Relaxed point defects in CsAuSe2 (P4/mbm)

Each is one defect in a periodic cell, named by the atoms that it adds and removes. Nearby atoms may have rearranged, and its site needn't be the most stable one. Unless it was free, the lattice is the bulk crystal's, which may come from another functional.

Cs in place of one Se atom (Au12Cs13Se23, charge +1), relaxed in r2SCAN:
48
Lattice="-8.3711 -8.3711 0 8.3711 -8.3711 0 0 -8.3711 11.2762" pbc="T T T"
Au 4.173 -8.385 0
Au -0.308 -12.871 0.161
Se -1.525 -14.08 1.86
Cs 1.894 -10.658 1.87
Se 5.303 -9.616 1.877
Se -2.999 -9.522 1.878
Se 2.946 -7.25 1.875
Se -5.337 -7.19 1.878
Se -1.035 -5.21 1.873
Se 1.234 -2.952 1.872
Au -0.326 -12.875 3.576
Cs 0.012 -16.797 3.77
Cs -4.24 -12.539 3.766
Au -4.179 -8.368 3.757
Au 4.17 -8.387 3.752
Cs -0.186 -8.097 3.845
Au 0.096 -4.089 3.807
Cs 4.454 -12.734 3.856
Se 1.03 -11.528 5.248
Se 3.027 -15.597 5.641
Se -3.036 -9.533 5.643
Se 5.331 -9.543 5.624
Se 3.013 -7.227 5.62
Se -1.296 -13.843 5.732
Se 7.324 -13.61 5.724
Se 1.205 -19.718 5.768
Au 0.026 -12.529 7.341
Au -4.196 -16.753 7.506
Cs 0.026 -16.823 7.525
Au 4.178 -16.754 7.525
Cs -4.28 -12.523 7.535
Cs 4.109 -12.535 7.497
Cs 0.028 -8.456 7.495
Au 0.029 -20.895 7.681
Se -1.287 -22.221 9.286
Se -1.067 -13.601 9.296
Se 1.206 -11.354 9.253
Se -3.039 -17.902 9.39
Se 5.332 -17.916 9.41
Se -5.351 -15.601 9.387
Se 3.01 -15.602 9.406
Se 1.041 -19.885 9.771
Cs -0.191 -16.464 11.182
Cs -3.925 -12.755 11.193
Au 0.089 -12.459 11.212
Au -4.185 -16.743 11.275
Cs 4.126 -12.548 11.264
Cs 0.015 -8.43 11.254

Cs in place of one Se atom (Au12Cs13Se23, charge +3), relaxed in r2SCAN:
48
Lattice="-8.3711 -8.3711 0 8.3711 -8.3711 0 0 -8.3711 11.2762" pbc="T T T"
Au 4.167 -8.364 0
Au -0.27 -12.851 0.114
Se -1.416 -14.054 1.875
Cs 1.887 -10.631 1.863
Se 5.289 -9.607 1.869
Se -3.031 -9.535 1.882
Se 2.951 -7.255 1.885
Se -5.366 -7.22 1.87
Se -1.038 -5.22 1.871
Se 1.23 -2.962 1.869
Au -0.299 -12.829 3.635
Cs 0.011 -16.834 3.769
Cs 4.45 -12.752 3.838
Cs -4.236 -12.542 3.751
Au -4.198 -8.368 3.755
Au 4.186 -8.382 3.755
Cs -0.212 -8.116 3.83
Au 0.107 -4.107 3.782
Se 1.039 -11.565 5.318
Se 3.012 -15.596 5.637
Se 5.325 -9.559 5.622
Se -3.064 -9.524 5.642
Se 3.041 -7.23 5.627
Se 1.235 -19.746 5.721
Se -1.241 -13.76 5.728
Se 7.326 -13.625 5.681
Au 0.004 -12.491 7.429
Au -4.196 -16.771 7.508
Cs 0.024 -16.849 7.526
Au 4.159 -16.738 7.523
Cs -4.265 -12.522 7.536
Cs 4.088 -12.537 7.51
Cs 0.02 -8.439 7.498
Au 0.054 -20.905 7.59
Se -1.236 -22.121 9.295
Se -1.1 -13.58 9.332
Se 1.194 -11.335 9.298
Se -3.062 -17.924 9.395
Se 5.298 -17.899 9.409
Se -5.352 -15.618 9.386
Se 3 -15.585 9.407
Se 1.073 -19.958 9.705
Cs -0.216 -16.462 11.175
Cs -3.938 -12.78 11.214
Au 0.079 -12.455 11.233
Au -4.199 -16.757 11.274
Cs 4.115 -12.56 11.265
Cs 0.009 -8.45 11.258

Cs in place of one Se atom (Au12Cs13Se23, charge -1), relaxed in r2SCAN:
48
Lattice="-8.3711 -8.3711 0 8.3711 -8.3711 0 0 -8.3711 11.2762" pbc="T T T"
Au 4.111 -8.444 0.001
Au 0.106 -4.066 0.023
Se -1.092 -13.654 1.872
Cs 1.729 -10.806 1.863
Se 5.249 -9.663 1.876
Se -2.993 -9.516 1.877
Se 2.894 -7.305 1.875
Se -5.34 -7.184 1.877
Se -1.078 -5.245 1.876
Se 1.325 -2.861 1.877
Au 0.111 -4.068 3.724
Cs -0.079 -16.581 3.776
Cs -4.022 -12.627 3.77
Au -4.184 -8.369 3.758
Au 4.11 -8.446 3.751
Cs -0.177 -8.15 3.842
Au -0.105 -12.654 3.883
Cs 4.388 -12.727 3.856
Se 3.021 -15.596 5.645
Se 1.139 -11.41 5.602
Se -7.116 -11.303 5.629
Se 5.312 -9.565 5.62
Se -3.039 -9.537 5.647
Se 2.991 -7.242 5.616
Se -1.075 -5.253 5.591
Se -1.395 -13.946 6.098
Au 0.039 -20.889 7.49
Cs 0.026 -16.864 7.506
Au -4.203 -16.757 7.502
Au 4.171 -16.758 7.529
Cs -4.302 -12.528 7.52
Au 0.034 -12.518 7.53
Cs 4.075 -12.531 7.527
Cs 0.024 -8.481 7.529
Se 6.992 -13.938 8.941
Se 1.154 -19.792 9.423
Se -3.043 -17.908 9.389
Se 5.312 -17.939 9.414
Se -5.358 -15.6 9.385
Se 2.989 -15.615 9.41
Se -1.08 -13.625 9.426
Se 1.251 -11.304 9.392
Au -0.093 -21.055 11.133
Cs -0.185 -16.517 11.187
Cs -3.975 -12.744 11.178
Cs -0.075 -24.975 11.264
Cs -4.035 -21.009 11.272
Au -4.192 -16.745 11.274

Cs in place of one Se atom (Au12Cs13Se23, charge +2, atomic moments summing to 0.6 μB), relaxed in r2SCAN:
48
Lattice="-8.3711 -8.3711 0 8.3711 -8.3711 0 0 -8.3711 11.2762" pbc="T T T"
Au 4.174 -8.38 0
Au -0.3 -12.874 0.149
Se -1.52 -14.075 1.864
Cs 1.895 -10.656 1.869
Se 5.295 -9.619 1.875
Se -3.003 -9.525 1.878
Se 2.941 -7.261 1.876
Se -5.341 -7.195 1.877
Se -1.033 -5.215 1.873
Se 1.223 -2.957 1.873
Au -0.329 -12.868 3.592
Cs 0.017 -16.818 3.768
Cs 4.455 -12.743 3.832
Cs -4.258 -12.532 3.769
Au -4.182 -8.37 3.757
Au 4.176 -8.385 3.752
Cs -0.191 -8.103 3.83
Au 0.094 -4.093 3.798
Se 1 -11.548 5.269
Se 3.026 -15.599 5.64
Se -3.037 -9.53 5.644
Se 5.339 -9.537 5.623
Se 3.028 -7.22 5.62
Se -1.256 -13.797 5.715
Se 7.322 -13.621 5.702
Se 1.209 -19.728 5.751
Au 0.016 -12.521 7.391
Au -4.192 -16.752 7.506
Cs 0.034 -16.828 7.523
Au 4.181 -16.747 7.524
Cs -4.274 -12.514 7.531
Cs 4.099 -12.526 7.516
Cs 0.037 -8.451 7.5
Au 0.035 -20.905 7.631
Se -1.246 -22.177 9.306
Se -1.077 -13.6 9.318
Se 1.196 -11.349 9.273
Se -3.041 -17.905 9.39
Se 5.337 -17.903 9.411
Se -5.35 -15.605 9.387
Se 3.017 -15.593 9.406
Se 1.025 -19.921 9.748
Cs -0.197 -16.465 11.189
Cs -3.926 -12.761 11.208
Au 0.086 -12.46 11.223
Au -4.188 -16.747 11.274
Cs 4.104 -12.543 11.252
Cs 0.019 -8.447 11.255

Cs in place of one Au atom (Au11Cs13Se24, charge -2), relaxed in r2SCAN:
48
Lattice="-8.3711 -8.3711 0 8.3711 -8.3711 0 0 -8.3711 11.2762" pbc="T T T"
Cs -0.031 -12.539 -0.001
Cs 0.109 -8.44 0.006
Cs 4.246 -4.288 0.01
Se -1.215 -5.367 1.812
Se 1.187 -2.973 1.812
Se -3.009 -9.546 1.861
Se 5.357 -9.532 1.875
Se -5.359 -7.201 1.85
Se 3.029 -7.211 1.882
Se -1.477 -14.024 2.497
Se 1.476 -11.077 2.461
Au -4.185 -8.368 3.737
Au 0.002 -4.181 3.673
Cs 0.037 -16.827 3.785
Cs 4.268 -12.584 3.795
Cs -4.283 -12.512 3.8
Au 4.196 -8.371 3.761
Cs -0.03 -8.285 3.784
Au 0.005 -12.538 3.895
Se -1.165 -5.36 5.542
Se -3.018 -17.9 5.649
Se 3.029 -15.584 5.616
Se -7.191 -11.4 5.563
Se -3.03 -9.524 5.62
Se -5.332 -15.59 5.65
Se -1.18 -13.71 5.711
Se 1.174 -11.38 5.733
Au -0.002 -20.942 7.382
Au -4.174 -16.748 7.53
Au 4.185 -16.738 7.507
Cs -0.032 -16.646 7.477
Cs -4.086 -12.597 7.468
Cs 4.098 -12.523 7.467
Cs 0.045 -8.459 7.477
Au -0.002 -12.556 7.598
Se 1.474 -19.465 8.796
Se 6.894 -14.043 8.799
Se -3.003 -17.92 9.416
Se 5.348 -17.899 9.388
Se -5.351 -15.574 9.407
Se 3.022 -15.578 9.392
Se -1.187 -13.766 9.455
Se 1.22 -11.369 9.457
Cs 4.106 -20.818 11.266
Au -4.179 -16.745 11.272
Au 4.19 -16.739 11.273
Cs 8.272 -16.675 11.274
Au 0 -12.554 11.271

Cs in place of one Au atom (Au11Cs13Se24, charge -1, atomic moments summing to 0.7 μB), relaxed in r2SCAN:
48
Lattice="-8.3711 -8.3711 0 8.3711 -8.3711 0 0 -8.3711 11.2762" pbc="T T T"
Cs 0.082 -8.37 0.002
Cs 4.183 -4.264 0.005
Se -1.2 -5.363 1.83
Se 1.179 -2.989 1.833
Se -3.009 -9.544 1.859
Se 5.351 -9.53 1.88
Se -5.355 -7.201 1.852
Se 3.031 -7.211 1.881
Se -1.449 -13.997 2.475
Se 1.447 -11.105 2.454
Au -4.182 -8.37 3.736
Au 0.001 -4.184 3.694
Cs 0.043 -16.841 3.787
Cs 4.282 -12.593 3.786
Cs -4.29 -12.51 3.785
Au 4.194 -8.37 3.762
Cs -0.035 -8.272 3.784
Au 0.001 -12.543 3.874
Se -3.021 -17.897 5.65
Se 3.033 -15.588 5.616
Se -7.191 -11.392 5.57
Se -3.028 -9.523 5.62
Se -1.168 -5.367 5.558
Se -5.332 -15.591 5.651
Se -1.177 -13.72 5.703
Se 1.172 -11.374 5.713
Au 0.002 -20.943 7.399
Au -4.177 -16.747 7.532
Au 4.187 -16.741 7.506
Cs -0.033 -16.642 7.483
Cs -4.08 -12.6 7.487
Cs 4.091 -12.517 7.481
Cs 0.047 -8.471 7.485
Au 0.002 -12.555 7.577
Se 1.449 -19.493 8.807
Se 6.925 -14.017 8.808
Se -3.004 -17.917 9.416
Se 5.348 -17.901 9.389
Se -5.35 -15.574 9.409
Se 3.027 -15.582 9.388
Se -1.178 -13.749 9.438
Se 1.201 -11.374 9.441
Cs -0.05 -20.89 11.273
Cs 4.173 -20.848 11.267
Au -4.179 -16.744 11.272
Au 4.189 -16.741 11.272
Cs 8.297 -16.731 11.267
Au 0 -12.554 11.274

Au in place of one Se atom (Au13Cs12Se23, charge +1), loosely relaxed in r2SCAN:
48
Lattice="-8.3711 -8.3711 0 8.3711 -8.3711 0 0 -8.3711 11.2762" pbc="T T T"
Cs 8.303 -8.333 0.02
Au 0.196 -12.266 0.126
Se -0.997 -13.495 1.865
Au 1.423 -10.599 1.874
Se 5.366 -9.847 1.88
Se -3.16 -9.632 1.877
Se 2.516 -8.262 1.876
Se -5.424 -7.279 1.878
Se -1.075 -5.203 1.875
Se 1.245 -2.975 1.876
Au 0.174 -12.261 3.617
Cs -0.076 -16.707 3.736
Cs -4.198 -12.689 3.748
Cs 4.24 -12.753 3.8
Au 4.073 -8.778 3.757
Au -4.295 -8.465 3.768
Au 0.083 -4.074 3.798
Cs -0.406 -8.145 3.855
Se -0.966 -13.475 5.492
Se 1.319 -11.124 5.519
Se 2.989 -7.402 5.54
Se -3.12 -9.628 5.643
Se 1.275 -19.642 5.66
Se -2.964 -17.974 5.67
Se 2.982 -15.655 5.673
Se 7.344 -13.533 5.767
Au 0.144 -12.346 7.398
Au -4.231 -16.832 7.487
Au 4.146 -16.837 7.542
Cs -0.032 -16.654 7.498
Cs -4.186 -12.653 7.504
Cs 4.198 -12.651 7.525
Au 0.165 -20.723 7.629
Cs -0.033 -8.293 7.553
Se -1.057 -13.518 9.265
Se -3.112 -17.977 9.387
Se 5.416 -17.964 9.369
Se -5.397 -15.651 9.355
Se 1.265 -11.273 9.366
Se -0.942 -21.864 9.531
Se 1.348 -19.5 9.503
Se 2.997 -15.768 9.484
Cs -0.402 -16.53 11.173
Cs -4.125 -12.743 11.245
Au 0.077 -12.445 11.229
Au 4.076 -17.144 11.275
Au -4.298 -16.831 11.263
Cs 4.183 -12.675 11.274

Au in place of one Cs atom (Au13Cs11Se24, charge +2), loosely relaxed in r2SCAN:
48
Lattice="-8.3711 -8.3711 0 8.3711 -8.3711 0 0 -8.3711 11.2762" pbc="T T T"
Cs 0.011 -8.357 0.277
Au 0.008 -16.739 1.42
Se -0.973 -14.34 1.693
Se 5.976 -9.355 1.678
Se -5.969 -7.385 1.678
Se 0.995 -2.391 1.688
Se 1.147 -11.725 1.84
Se -3.36 -9.509 1.819
Se 3.368 -7.236 1.818
Se -1.128 -5.005 1.83
Au -4.601 -8.38 3.649
Au 4.594 -8.387 3.649
Au 0.015 -12.965 3.67
Cs -4.184 -12.564 3.699
Cs 4.193 -12.593 3.692
Au 0.004 -3.762 3.662
Cs -0.009 -8.382 3.908
Cs -0.022 -16.734 4.483
Se -3.211 -9.395 5.438
Se 3.2 -7.373 5.429
Se -1.001 -5.159 5.446
Se 1.031 -11.568 5.454
Se 2.931 -15.479 5.647
Se 5.422 -9.672 5.647
Se -1.267 -13.79 5.665
Se -7.086 -11.304 5.66
Au -4.154 -16.781 7.439
Au 4.14 -16.726 7.445
Cs -4.182 -12.574 7.45
Au 0.036 -20.885 7.458
Au -0.013 -12.584 7.461
Cs 4.18 -12.568 7.46
Cs -0.016 -8.36 7.746
Cs -0.001 -16.752 7.923
Se -1.198 -22.119 9.246
Se 5.382 -17.954 9.229
Se -5.395 -15.547 9.222
Se 1.209 -11.335 9.246
Se -3.115 -17.84 9.439
Se 3.103 -15.653 9.44
Se 1.103 -19.848 9.456
Se -1.079 -13.633 9.451
Au 0.064 -21.249 11.196
Au -4.519 -16.799 11.176
Au 4.519 -16.687 11.176
Cs 4.189 -12.56 11.189
Cs -4.175 -12.546 11.197
Au -0.051 -12.216 11.19

Au in place of one Cs atom (Au13Cs11Se24, charge +1, atomic moments summing to 0.7 μB), relaxed in r2SCAN:
48
Lattice="-8.3711 -8.3711 0 8.3711 -8.3711 0 0 -8.3711 11.2762" pbc="T T T"
Cs 0.01 -8.359 0.212
Au 0.008 -16.74 1.348
Se -0.961 -14.243 1.701
Se 5.887 -9.342 1.686
Se -5.875 -7.403 1.695
Se 0.976 -2.491 1.701
Se 1.148 -11.638 1.843
Se -3.269 -9.511 1.829
Se 3.279 -7.24 1.832
Se -1.13 -5.099 1.837
Au 0.012 -12.881 3.671
Cs -4.194 -12.559 3.691
Cs 4.188 -12.597 3.687
Au -4.517 -8.386 3.661
Au 4.521 -8.384 3.658
Au 0.003 -3.851 3.668
Cs -0.006 -8.382 3.896
Cs -0.02 -16.729 4.401
Se 1.053 -11.527 5.49
Se -3.16 -9.421 5.482
Se 3.162 -7.35 5.469
Se -1.029 -5.204 5.486
Se 2.944 -15.494 5.634
Se -1.261 -13.777 5.641
Se -7.101 -11.313 5.639
Se 5.411 -9.659 5.631
Au -4.145 -16.781 7.447
Au 0.034 -20.874 7.459
Au 4.14 -16.724 7.451
Cs -4.186 -12.567 7.452
Au -0.022 -12.59 7.46
Cs 4.176 -12.564 7.458
Cs -0.008 -8.358 7.783
Cs -0.001 -16.742 7.864
Se -1.189 -22.088 9.264
Se 5.361 -17.941 9.254
Se -5.36 -15.556 9.253
Se 1.194 -11.369 9.267
Se 1.126 -19.8 9.428
Se -3.07 -17.866 9.419
Se 3.063 -15.628 9.414
Se -1.114 -13.673 9.422
Au 0.06 -21.161 11.199
Au -4.43 -16.798 11.188
Au 4.429 -16.693 11.186
Cs 4.197 -12.565 11.206
Cs -4.178 -12.541 11.211
Au -0.046 -12.312 11.197
